Relaxed structures from a DFT study of Cl substituting for Si at the coincidence interface of tetragonal WSi2(110) with Si-terminated 3C-SiC(111)

They can include metastable forms and reference structures, such as a clean host or a free molecule. Learned potentials proposed many of the starting structures, and made any amorphous part.

A periodic cell (C36ClSi83W24), relaxed in r2SCAN with the first 30 atoms held:
144
Lattice="9.0288 0 0 4.4595 7.8506 0 -0.4558 -0.2653 24.1476" pbc="T T T"
Si -0.055 -0.036 20.827
Si 7.448 2.585 20.827
Si 1.467 2.605 20.884
Si 4.468 2.589 20.877
Si 2.936 5.221 20.877
Si 5.922 5.197 20.877
Si 2.953 -0.04 21.004
Si 5.972 -0.029 20.993
Si 8.93 5.203 21.004
C 8.975 1.719 21.373
C 4.418 4.322 21.438
C 2.96 1.753 21.627
C 5.986 1.76 21.574
C 7.391 4.273 21.568
C 10.493 4.323 21.627
C 5.844 6.931 21.568
C 8.92 6.942 21.581
C 11.993 6.951 21.574
Si 8.912 1.683 23.246
Si 4.374 4.296 23.319
Si 4.36 1.635 23.593
W 6.633 2.965 23.634
Si 11.082 5.598 23.593
W 4.332 6.918 23.634
Si 2.108 0.339 23.692
Si 6.671 0.378 23.738
W 2.113 2.98 23.669
Si 8.842 4.28 23.692
Si 6.616 5.601 23.697
W 8.863 6.909 23.809
Si 1.433 -0.003 1.741
Si 5.958 2.626 1.72
Si 10.482 2.613 1.692
Si 3.678 3.908 1.688
Si 8.197 3.888 1.743
Si 3.688 6.524 1.721
Si 5.982 -0.007 1.806
W 3.711 1.296 1.797
W 8.227 1.301 1.805
W 5.934 5.221 1.784
W 10.452 5.225 1.798
Si 8.184 6.53 1.808
Si 2.591 0.666 4.017
Si 7.116 0.669 4.023
Si 4.829 1.967 4.013
Si 9.346 1.967 4.029
W 2.568 3.277 4.031
W 7.081 3.277 4.034
Si 4.817 4.587 4.014
Si 9.337 4.587 4.021
Si 7.049 5.885 4.017
Si 11.572 5.889 4.02
W 4.795 7.199 4.031
W 9.313 7.204 4.056
Si 1.45 0.016 6.272
Si 5.974 0.022 6.309
W 3.709 1.332 6.287
W 8.221 1.339 6.287
Si 1.446 2.64 6.304
Si 5.967 2.641 6.294
Si 3.679 3.935 6.292
Si 8.2 3.942 6.294
W 5.942 5.245 6.274
W 10.451 5.25 6.291
Si 3.675 6.566 6.3
Si 8.195 6.569 6.305
Si 2.596 0.701 8.503
W 7.081 3.312 8.535
Si 4.806 4.619 8.53
W 4.764 7.211 8.462
Si 7.122 0.692 8.618
Si 4.845 1.986 8.598
Si 9.355 1.972 8.621
W 2.553 3.295 8.566
Si 9.337 4.621 8.574
Si 11.567 5.927 8.575
Si 7.061 5.964 8.553
W 9.319 7.241 8.557
W 5.946 5.328 10.663
W 3.768 1.404 10.794
W 8.224 1.366 10.793
Si 5.963 2.718 10.829
Si 3.702 3.977 10.793
Si 8.195 3.981 10.778
W 10.477 5.299 10.82
Si 8.285 6.533 10.847
Si 3.658 6.575 10.809
Si 5.989 0.083 11.002
Si 10.467 2.829 11.04
Cl 1.551 0.167 11.16
Si 4.391 2.483 13.241
Si 5.932 5.163 13.185
Si -0.123 -0.054 13.337
Si 7.491 2.507 13.261
Si 2.815 5.173 13.256
Si 9.05 5.192 13.291
Si 3.012 -0.054 13.373
Si 5.965 -0.036 13.367
Si 1.434 2.536 13.442
C 4.393 4.285 13.828
C 7.48 4.3 13.856
C 5.912 6.92 13.9
C 2.933 1.663 14.046
C 5.948 1.71 13.956
C 8.963 1.665 14.039
C 8.951 6.914 14.008
C 11.904 6.899 13.988
C 10.452 4.268 14.07
Si 5.95 1.7 15.84
Si 4.417 4.301 15.76
Si 7.461 4.309 15.794
Si 5.92 6.922 15.822
Si 2.949 1.682 15.91
Si 8.963 1.684 15.907
Si 10.454 4.3 15.916
Si 8.936 6.922 15.886
Si 11.923 6.915 15.866
C 5.936 3.454 16.428
C 4.416 6.036 16.442
C 1.447 0.802 16.515
C 4.464 0.812 16.525
C 7.444 0.811 16.492
C 2.951 3.437 16.5
C 8.942 3.437 16.513
C 7.428 6.047 16.483
C 10.43 6.05 16.54
Si 5.94 3.453 18.328
Si 4.419 6.054 18.336
Si 1.451 0.823 18.389
Si 4.459 0.813 18.416
Si 7.45 0.821 18.368
Si 2.949 3.45 18.371
Si 8.95 3.449 18.387
Si 7.433 6.061 18.396
Si 10.425 6.066 18.424
C -0.062 -0.055 18.961
C 1.451 2.582 19.001
C 4.45 2.564 19.001
C 7.437 2.573 18.961
C 2.914 5.195 19.003
C 5.926 5.189 18.991
C 2.943 -0.043 19.073
C 5.972 -0.042 19.078
C 8.931 5.174 19.077

A periodic cell (C36ClSi83W24), relaxed in r2SCAN with the first 30 atoms held:
144
Lattice="9.0288 0 0 4.4595 7.8506 0 -0.4558 -0.2653 24.1476" pbc="T T T"
Si -0.055 -0.036 20.827
Si 7.448 2.585 20.827
Si 1.467 2.605 20.884
Si 4.468 2.589 20.877
Si 2.936 5.221 20.877
Si 5.922 5.197 20.877
Si 2.953 -0.04 21.004
Si 5.972 -0.029 20.993
Si 8.93 5.203 21.004
C 8.975 1.719 21.373
C 4.418 4.322 21.438
C 2.96 1.753 21.627
C 5.986 1.76 21.574
C 7.391 4.273 21.568
C 10.493 4.323 21.627
C 5.844 6.931 21.568
C 8.92 6.942 21.581
C 11.993 6.951 21.574
Si 8.912 1.683 23.246
Si 4.374 4.296 23.319
Si 4.36 1.635 23.593
W 6.633 2.965 23.634
Si 11.082 5.598 23.593
W 4.332 6.918 23.634
Si 2.108 0.339 23.692
Si 6.671 0.378 23.738
W 2.113 2.98 23.669
Si 8.842 4.28 23.692
Si 6.616 5.601 23.697
W 8.863 6.909 23.809
Si 1.423 -0.016 1.742
Si 5.948 2.613 1.721
Si 10.473 2.601 1.69
Si 3.668 3.895 1.688
Si 8.185 3.874 1.74
Si 3.679 6.513 1.719
Si 5.971 -0.018 1.806
W 3.7 1.284 1.802
W 8.216 1.287 1.811
W 5.923 5.209 1.786
W 10.443 5.213 1.8
Si 8.174 6.519 1.806
Si 2.573 0.643 4.019
Si 7.099 0.647 4.023
Si 4.806 1.942 4.021
Si 9.325 1.942 4.03
W 2.548 3.251 4.037
W 7.059 3.252 4.042
Si 4.798 4.563 4.01
Si 9.315 4.561 4.007
Si 7.027 5.859 4.016
Si 11.553 5.865 4.019
W 4.779 7.176 4.043
W 9.292 7.18 4.061
Si 1.433 -0.013 6.291
Si 5.945 -0.01 6.303
W 3.681 1.297 6.311
W 8.207 1.288 6.306
Si 1.419 2.607 6.301
Si 5.94 2.606 6.294
Si 3.646 3.899 6.293
Si 8.17 3.903 6.292
W 5.906 5.228 6.294
W 10.418 5.214 6.279
Si 3.658 6.541 6.284
Si 8.169 6.531 6.294
W 7.052 3.267 8.536
Si 4.771 4.545 8.525
Si 7.041 5.89 8.54
Si 11.486 5.862 8.454
Si 2.556 0.656 8.591
Si 7.069 0.67 8.614
Si 4.793 1.95 8.592
Si 9.312 1.95 8.634
W 2.518 3.266 8.563
Si 9.301 4.563 8.591
W 4.736 7.177 8.588
W 9.293 7.191 8.551
W 5.896 5.245 10.645
W 3.686 1.293 10.822
W 8.177 1.332 10.816
Si 5.941 2.657 10.816
Si 8.168 3.945 10.81
W 10.416 5.241 10.821
Cl 3.655 6.518 10.809
Si 8.155 6.519 10.802
Si 1.515 0.057 10.864
Si 3.642 3.804 10.857
Si 5.843 0.072 10.976
Si 1.39 2.637 11.097
Si 5.979 5.2 13.179
Si 6.021 -0.041 13.336
Si -0.009 0.058 13.313
Si 3.053 0.053 13.292
Si 4.425 2.507 13.277
Si 7.52 2.516 13.269
Si 2.873 5.166 13.292
Si 9.08 5.225 13.279
Si 1.458 2.601 13.465
C 7.514 4.321 13.843
C 5.982 1.707 13.944
C 4.452 4.308 13.85
C 12 6.934 13.914
C 5.979 6.971 13.872
C 8.975 6.956 13.972
C 2.96 1.727 14.08
C 8.998 1.729 14.083
C 10.482 4.326 14.092
Si 5.976 1.71 15.838
Si 4.455 4.322 15.776
Si 7.49 4.33 15.791
Si 11.972 6.941 15.829
Si 5.962 6.959 15.806
Si 2.975 1.718 15.924
Si 8.991 1.718 15.928
Si 10.482 4.337 15.931
Si 8.96 6.952 15.857
C 5.968 3.466 16.426
C 4.456 6.064 16.429
C 1.474 0.829 16.522
C 4.487 0.833 16.524
C 7.473 0.827 16.486
C 2.978 3.471 16.514
C 8.969 3.47 16.526
C 7.458 6.071 16.471
C 10.464 6.092 16.52
Si 5.958 3.462 18.328
Si 4.438 6.071 18.33
Si 1.468 0.836 18.392
Si 4.474 0.825 18.415
Si 7.466 0.831 18.366
Si 2.965 3.468 18.378
Si 8.965 3.467 18.394
Si 7.451 6.076 18.39
Si 10.444 6.089 18.413
C -0.048 -0.043 18.961
C 1.465 2.596 19.004
C 4.464 2.576 19
C 7.453 2.582 18.96
C 2.929 5.213 19
C 5.942 5.2 18.985
C 2.957 -0.032 19.073
C 5.985 -0.027 19.079
C 8.948 5.192 19.073

A periodic cell (C36ClSi83W24), relaxed in r2SCAN with the first 30 atoms held:
144
Lattice="9.0288 0 0 4.4595 7.8506 0 -0.4558 -0.2653 24.1476" pbc="T T T"
Si -0.055 -0.036 20.827
Si 7.448 2.585 20.827
Si 1.467 2.605 20.884
Si 4.468 2.589 20.877
Si 2.936 5.221 20.877
Si 5.922 5.197 20.877
Si 2.953 -0.04 21.004
Si 5.972 -0.029 20.993
Si 8.93 5.203 21.004
C 8.975 1.719 21.373
C 4.418 4.322 21.438
C 2.96 1.753 21.627
C 5.986 1.76 21.574
C 7.391 4.273 21.568
C 10.493 4.323 21.627
C 5.844 6.931 21.568
C 8.92 6.942 21.581
C 11.993 6.951 21.574
Si 8.912 1.683 23.246
Si 4.374 4.296 23.319
Si 4.36 1.635 23.593
W 6.633 2.965 23.634
Si 11.082 5.598 23.593
W 4.332 6.918 23.634
Si 2.108 0.339 23.692
Si 6.671 0.378 23.738
W 2.113 2.98 23.669
Si 8.842 4.28 23.692
Si 6.616 5.601 23.697
W 8.863 6.909 23.809
Si 1.453 2.595 1.684
Si 5.96 2.608 1.723
Si 3.679 3.889 1.686
Si 8.2 3.871 1.745
Si 3.691 6.507 1.722
Si 5.896 7.83 1.743
W 3.712 1.28 1.802
W 8.229 1.284 1.81
W 5.937 5.205 1.783
W 10.454 5.209 1.801
Si 8.187 6.514 1.807
Si 10.444 7.828 1.806
Si 2.596 0.634 4.021
Si 7.122 0.64 4.03
Si 4.834 1.933 4.03
Si 9.348 1.933 4.037
W 2.569 3.243 4.03
W 7.088 3.242 4.038
Si 4.824 4.555 3.992
Si 9.344 4.555 4.021
Si 7.058 5.854 4.027
Si 11.577 5.859 4.023
W 4.8 7.171 4.034
W 9.322 7.173 4.059
Si 3.669 3.881 6.218
W 5.974 5.221 6.224
Si 1.465 -0.027 6.292
Si 5.98 -0.023 6.307
W 3.713 1.289 6.307
W 8.235 1.279 6.3
Si 1.456 2.59 6.329
Si 5.965 2.613 6.323
Si 8.218 3.892 6.288
W 10.472 5.204 6.312
Si 3.689 6.517 6.295
Si 8.205 6.523 6.292
W 7.127 3.218 8.538
Si 7.123 5.858 8.509
W 4.785 7.133 8.536
Si 2.572 0.646 8.602
Si 7.122 0.629 8.627
Si 4.852 1.839 8.604
Si 9.353 1.947 8.642
W 2.559 3.237 8.579
Si 9.342 4.53 8.603
Si 11.463 5.934 8.61
W 9.298 7.171 8.551
Cl 4.658 4.576 8.667
W 5.896 5.18 10.601
Si 1.459 -0.053 10.822
W 3.694 1.263 10.831
W 8.211 1.263 10.807
Si 5.959 2.591 10.812
Si 8.186 3.9 10.824
W 10.439 5.203 10.833
Si 8.159 6.494 10.812
Si 3.664 6.527 10.855
Si 5.954 -0.035 11.033
Si 1.402 2.563 11.128
Si 3.595 3.836 11.06
Si 5.942 5.21 13.148
Si -0.087 0.025 13.276
Si 3.019 0.049 13.286
Si 4.391 2.51 13.29
Si 7.486 2.53 13.271
Si 2.83 5.196 13.291
Si 9.038 5.22 13.288
Si 5.968 -0.029 13.37
Si 1.431 2.584 13.467
C 4.419 4.324 13.838
C 7.47 4.329 13.847
C 5.93 6.973 13.848
C 5.948 1.721 13.955
C 11.938 6.94 13.96
C 8.93 6.951 13.986
C 2.933 1.72 14.087
C 8.957 1.71 14.06
C 10.45 4.319 14.086
Si 5.949 1.715 15.846
Si 4.427 4.328 15.773
Si 7.458 4.334 15.789
Si 11.935 6.943 15.848
Si 5.929 6.961 15.79
Si 2.95 1.715 15.927
Si 8.96 1.712 15.914
Si 10.454 4.336 15.926
Si 8.93 6.949 15.864
C 5.94 3.471 16.43
C 4.428 6.067 16.431
C 1.446 0.829 16.516
C 4.463 0.832 16.53
C 7.446 0.831 16.495
C 2.953 3.471 16.511
C 8.941 3.465 16.516
C 7.425 6.073 16.471
C 10.433 6.087 16.531
Si 5.942 3.464 18.33
Si 4.424 6.072 18.33
Si 1.451 0.836 18.388
Si 4.46 0.825 18.417
Si 7.451 0.833 18.37
Si 2.95 3.468 18.375
Si 8.95 3.465 18.388
Si 7.432 6.077 18.388
Si 10.426 6.087 18.418
C -0.061 -0.043 18.963
C 1.451 2.596 19.002
C 4.45 2.576 19.002
C 7.439 2.584 18.963
C 2.916 5.213 19.002
C 5.928 5.201 18.989
C 2.942 -0.032 19.073
C 5.972 -0.028 19.082
C 8.932 5.19 19.074

A slab (C36ClSi83W24, net moment 7.6 μB), relaxed in r2SCAN with the first 30 atoms held:
144
Lattice="9.0288 0 0 4.4595 7.8506 0 0 0 34.72" pbc="T T F"
Si 7.448 2.585 14.011
Si 13.433 7.814 14.011
Si 4.469 2.589 14.061
Si 10.497 2.604 14.068
Si 5.922 5.197 14.061
Si 11.966 5.221 14.061
Si 8.931 5.202 14.188
Si 7.412 7.81 14.188
Si 10.431 7.822 14.177
C 8.975 1.719 14.557
C 4.418 4.321 14.622
C 2.96 1.752 14.811
C 5.986 1.759 14.758
C 7.391 4.272 14.752
C 10.493 4.323 14.811
C 5.844 6.931 14.752
C 8.92 6.942 14.765
C 11.994 6.95 14.758
Si 8.912 1.682 16.43
Si 4.374 4.296 16.503
Si 4.36 1.635 16.777
W 6.633 2.964 16.818
Si 11.082 5.598 16.777
W 4.332 6.918 16.818
Si 2.108 0.339 16.876
Si 6.671 0.378 16.922
W 2.113 2.98 16.853
Si 8.843 4.28 16.876
Si 6.616 5.601 16.881
W 8.863 6.908 16.993
Cl 10.492 2.599 4.441
Si 4.465 2.589 6.506
Si 7.466 2.596 6.52
Si 10.482 2.595 6.518
Si 5.954 5.215 6.497
Si 8.956 5.218 6.515
Si 11.964 5.217 6.506
Si 7.439 7.824 6.515
Si 10.441 7.827 6.504
Si 13.452 7.823 6.52
C 2.953 1.724 7.131
C 5.966 1.716 7.139
C 8.987 1.726 7.13
C 4.447 4.337 7.109
C 7.456 4.34 7.139
C 10.465 4.329 7.13
C 5.935 6.953 7.139
C 8.944 6.955 7.15
C 11.946 6.954 7.139
Si 2.961 1.717 9.033
Si 5.96 1.715 9.035
Si 8.977 1.72 9.034
Si 4.443 4.336 9.01
Si 7.455 4.34 9.039
Si 10.463 4.34 9.033
Si 11.943 6.949 9.035
Si 5.935 6.952 9.039
Si 8.939 6.952 9.045
C 5.945 3.463 9.648
C 4.426 6.072 9.648
C 1.46 0.846 9.666
C 4.462 0.839 9.683
C 7.47 0.842 9.653
C 2.947 3.465 9.652
C 8.964 3.465 9.666
C 7.442 6.081 9.688
C 10.441 6.078 9.683
Si 7.464 0.839 11.543
Si 2.947 3.465 11.542
Si 5.946 3.461 11.534
Si 4.424 6.075 11.535
Si 1.459 0.847 11.559
Si 4.459 0.829 11.589
Si 8.964 3.464 11.559
Si 7.442 6.081 11.593
Si 10.431 6.081 11.589
C 7.451 2.586 12.139
C 13.436 7.815 12.139
C 4.448 2.577 12.178
C 10.484 2.597 12.176
C 5.933 5.203 12.176
C 11.945 5.208 12.178
C 10.437 7.824 12.24
C 8.941 5.187 12.25
C 7.405 7.825 12.25
Si 10.027 2.332 19.028
Si 3.223 3.626 19.023
W 3.255 1.014 19.134
W 7.769 1.017 19.143
Si 5.503 2.344 19.059
Si 7.741 3.606 19.08
W 5.48 4.94 19.118
W 9.996 4.944 19.134
Si 7.727 6.248 19.143
Si 12.263 6.242 19.059
Si 5.437 7.565 19.08
Si 9.985 7.562 19.142
Si 2.134 0.369 21.361
Si 6.66 0.372 21.362
Si 4.37 1.67 21.364
Si 8.891 1.671 21.369
W 2.112 2.98 21.37
W 6.624 2.979 21.379
Si 4.361 4.289 21.355
Si 8.881 4.289 21.361
Si 6.592 5.588 21.36
Si 11.117 5.59 21.364
W 4.339 6.904 21.379
W 8.856 6.905 21.398
W 3.257 1.011 23.632
W 7.776 1.022 23.645
Si 5.504 2.326 23.637
Si 10.022 2.329 23.634
Si 3.227 3.629 23.645
Si 7.752 3.634 23.643
W 5.486 4.944 23.623
W 9.994 4.948 23.632
Si 7.734 6.252 23.645
Si 12.248 6.253 23.637
Si 5.466 7.562 23.643
Si 9.98 7.56 23.651
W 2.136 2.994 25.837
Si 6.662 0.373 25.945
Si 4.369 1.667 25.937
W 6.622 2.985 25.871
Si 4.354 4.285 25.907
Si 6.612 5.599 25.908
Si 11.114 5.591 25.937
W 4.343 6.899 25.871
W 8.858 6.907 25.887
Si 2.115 0.397 25.961
Si 8.908 1.681 25.967
Si 8.896 4.259 25.961
W 5.465 4.932 28.017
W 3.245 1.002 28.086
W 7.783 1.026 28.079
W 9.98 4.943 28.086
Si 5.517 2.369 28.193
Si 3.188 3.606 28.188
Si 7.682 3.649 28.225
Si 7.713 6.241 28.189
Si 12.291 6.243 28.192
Si 5.445 7.493 28.225
Si 9.96 7.548 28.183

A slab (C36ClSi83W24, net moment 8.7 μB), relaxed in r2SCAN with the first 30 atoms held:
144
Lattice="9.0288 0 0 4.4595 7.8506 0 0 0 34.72" pbc="T T F"
Si 7.448 2.585 14.011
Si 13.433 7.814 14.011
Si 4.469 2.589 14.061
Si 10.497 2.604 14.068
Si 5.922 5.197 14.061
Si 11.966 5.221 14.061
Si 8.931 5.202 14.188
Si 7.412 7.81 14.188
Si 10.431 7.822 14.177
C 8.975 1.719 14.557
C 4.418 4.321 14.622
C 2.96 1.752 14.811
C 5.986 1.759 14.758
C 7.391 4.272 14.752
C 10.493 4.323 14.811
C 5.844 6.931 14.752
C 8.92 6.942 14.765
C 11.994 6.95 14.758
Si 8.912 1.682 16.43
Si 4.374 4.296 16.503
Si 4.36 1.635 16.777
W 6.633 2.964 16.818
Si 11.082 5.598 16.777
W 4.332 6.918 16.818
Si 2.108 0.339 16.876
Si 6.671 0.378 16.922
W 2.113 2.98 16.853
Si 8.843 4.28 16.876
Si 6.616 5.601 16.881
W 8.863 6.908 16.993
Si 4.461 2.591 6.5
Si 7.47 2.597 6.519
Si 10.482 2.596 6.518
Si 5.953 5.215 6.507
Si 8.958 5.214 6.513
Si 11.963 5.213 6.5
Si 7.437 7.828 6.513
Si 10.441 7.827 6.509
Si 13.455 7.827 6.519
C 2.962 1.72 7.138
C 5.965 1.719 7.133
C 8.979 1.721 7.139
C 4.446 4.338 7.112
C 7.457 4.34 7.141
C 10.466 4.34 7.138
C 5.935 6.954 7.141
C 8.941 6.954 7.145
C 11.948 6.952 7.133
Si 2.961 1.718 9.036
Si 5.96 1.716 9.031
Si 8.976 1.719 9.038
Si 4.443 4.336 9.01
Si 7.455 4.34 9.04
Si 10.463 4.341 9.036
Si 11.943 6.949 9.031
Si 5.934 6.953 9.04
Si 8.938 6.952 9.043
C 5.945 3.463 9.648
C 4.426 6.073 9.648
C 1.46 0.847 9.667
C 4.463 0.839 9.685
C 7.468 0.841 9.655
C 2.947 3.465 9.654
C 8.964 3.465 9.667
C 7.442 6.081 9.689
C 10.441 6.081 9.685
Si 7.463 0.839 11.543
Si 2.947 3.465 11.542
Si 5.946 3.46 11.534
Si 4.424 6.075 11.534
Si 1.459 0.847 11.559
Si 4.46 0.829 11.589
Si 8.964 3.464 11.559
Si 7.442 6.082 11.593
Si 10.431 6.082 11.589
C 7.451 2.586 12.139
C 13.436 7.815 12.139
C 4.448 2.577 12.179
C 10.485 2.597 12.178
C 5.933 5.203 12.176
C 11.945 5.209 12.179
C 10.437 7.824 12.243
C 8.941 5.188 12.251
C 7.405 7.826 12.251
Si 10.026 2.332 19.029
Si 3.222 3.626 19.023
W 3.254 1.015 19.132
W 7.769 1.018 19.142
Si 5.503 2.344 19.059
Si 7.741 3.606 19.079
W 5.479 4.94 19.118
W 9.996 4.944 19.134
Si 7.727 6.248 19.144
Si 12.262 6.242 19.058
Si 5.436 7.565 19.079
Si 9.985 7.562 19.142
Si 2.134 0.369 21.36
Si 6.66 0.373 21.36
Si 4.369 1.669 21.362
Si 8.891 1.671 21.367
W 2.112 2.979 21.368
W 6.625 2.979 21.38
Si 4.36 4.289 21.352
Si 8.882 4.291 21.364
Si 6.591 5.588 21.357
Si 11.115 5.59 21.365
W 4.338 6.904 21.378
W 8.855 6.907 21.396
W 3.256 1.012 23.632
W 7.777 1.023 23.647
Si 5.505 2.327 23.628
Si 10.023 2.333 23.632
Si 3.223 3.627 23.649
Si 7.756 3.636 23.649
W 5.485 4.944 23.621
W 9.995 4.947 23.629
Si 7.735 6.251 23.644
Si 12.245 6.253 23.636
Si 5.466 7.562 23.636
Si 9.98 7.557 23.646
Si 6.66 0.371 25.93
Si 4.373 1.666 25.923
W 2.126 3.003 25.855
W 6.622 2.985 25.869
Si 4.359 4.287 25.889
Si 6.61 5.595 25.898
W 4.345 6.895 25.867
W 8.861 6.897 25.886
Si 2.112 0.394 25.951
Si 8.904 1.677 25.97
Si 8.903 4.267 26.004
Si 11.11 5.592 25.953
W 5.468 4.921 28.01
W 3.267 0.971 28.07
W 7.767 1.01 28.069
Si 3.261 3.553 28.102
Si 5.522 2.341 28.21
Si 7.68 3.588 28.202
Si 7.688 6.248 28.155
Si 12.317 6.272 28.159
Si 5.447 7.509 28.229
Si 9.96 7.564 28.163
W 9.981 5.01 28.264
Cl 10.097 4.739 30.566
